Relaxed crystal structures

AlGePo (R-3m), relaxed in r2SCAN+rVV10:
{"group": "R-3m", "cell": {"a": 4.13, "c": 36.069}, "sites": [["Al", "6c", 0, 0, 0.2458], ["Ge", "6c", 0, 0, 0.1777], ["Po", "6c", 0, 0, 0.3833]]}

TcAlSi (P4/nmm), relaxed in r2SCAN+rVV10:
{"group": "P4/nmm", "origin": 2, "cell": {"a": 3.144, "c": 8.087}, "sites": [["Tc", "2c", 0.25, 0.25, 0.2699], ["Al", "2c", 0.25, 0.25, 0.9081], ["Si", "2c", 0.25, 0.25, 0.5846]]}

OsGaAl (P4/nmm), relaxed in r2SCAN+rVV10:
{"group": "P4/nmm", "origin": 2, "cell": {"a": 3.178, "c": 8.221}, "sites": [["Os", "2c", 0.25, 0.25, 0.2462], ["Al", "2c", 0.25, 0.25, 0.9121], ["Ga", "2c", 0.25, 0.25, 0.5853]]}

ReAlSi (C2/m), relaxed in r2SCAN+rVV10:
{"group": "C2/m", "cell": {"a": 8.558, "b": 3.171, "c": 6.391, "beta": 111.91}, "sites": [["Re", "4i", 0.4959, 0, 0.2363], ["Al", "4i", 0.8363, 0, 0.4188], ["Si", "4i", 0.1635, 0, 0.0847]]}

TcAlSi (C2/m), relaxed in r2SCAN+rVV10:
{"group": "C2/m", "cell": {"a": 8.591, "b": 3.151, "c": 6.34, "beta": 111.66}, "sites": [["Tc", "4i", 0.4962, 0, 0.2362], ["Al", "4i", 0.8368, 0, 0.4174], ["Si", "4i", 0.1621, 0, 0.0825]]}

ReAlSi (Cmcm), relaxed in r2SCAN:
{"group": "Cmcm", "cell": {"a": 4.492, "b": 7.959, "c": 4.509}, "sites": [["Re", "4c", 0, 0.2529, 0.25], ["Al", "4c", 0, 0.9185, 0.25], ["Si", "4c", 0, 0.5922, 0.25]]}

TcAlGe (C2/m), relaxed in r2SCAN:
{"group": "C2/m", "cell": {"a": 8.814, "b": 3.225, "c": 6.457, "beta": 111.73}, "sites": [["Tc", "4i", 0.4972, 0, 0.2425], ["Al", "4i", 0.8408, 0, 0.4258], ["Ge", "4i", 0.1644, 0, 0.0925]]}

ReAlSi (C2/m), relaxed in r2SCAN:
{"group": "C2/m", "cell": {"a": 8.567, "b": 3.184, "c": 6.368, "beta": 111.84}, "sites": [["Re", "2a", 0, 0, 0], ["Re", "2c", 0, 0, 0.5], ["Al", "4i", 0.3336, 0, 0.6671], ["Si", "4i", 0.3398, 0, 0.1737]]}

ReAlSi (Imm2), relaxed in r2SCAN:
{"group": "Imm2", "cell": {"a": 9.506, "b": 3.186, "c": 7.984}, "sites": [["Re", "2a", 0, 0, 0.992], ["Re", "4c", 0.3323, 0, 0.0197], ["Al", "2a", 0, 0, 0.3538], ["Al", "4c", 0.3389, 0, 0.677], ["Si", "2a", 0, 0, 0.6763], ["Si", "4c", 0.3283, 0, 0.3494]]}

ReAlSi (Fmm2), relaxed in r2SCAN:
{"group": "Fmm2", "cell": {"a": 13.511, "b": 4.482, "c": 7.987}, "sites": [["Re", "4a", 0, 0, 0.995], ["Re", "8d", 0.3337, 0, -0.0038], ["Al", "4a", 0, 0, 0.3264], ["Al", "8d", 0.3291, 0, 0.6674], ["Si", "4a", 0, 0, 0.6526], ["Si", "8d", 0.3368, 0, 0.3412]]}

ReAlSi (Cm), relaxed in r2SCAN+rVV10:
{"group": "Cm", "cell": {"a": 13.502, "b": 4.486, "c": 4.57, "beta": 119.52}, "sites": [["Re", "2a", 0, 0, 0], ["Re", "2a", 0.3388, 0, -0.0051], ["Re", "2a", 0.6665, 0, -0.0032], ["Al", "2a", 0.1135, 0, 0.6691], ["Al", "2a", 0.8886, 0, 0.3377], ["Al", "2a", 0.2272, 0, 0.3313], ["Si", "2a", 0.4504, 0, 0.6774], ["Si", "2a", 0.7815, 0, 0.6854], ["Si", "2a", 0.5563, 0, 0.3249]]}
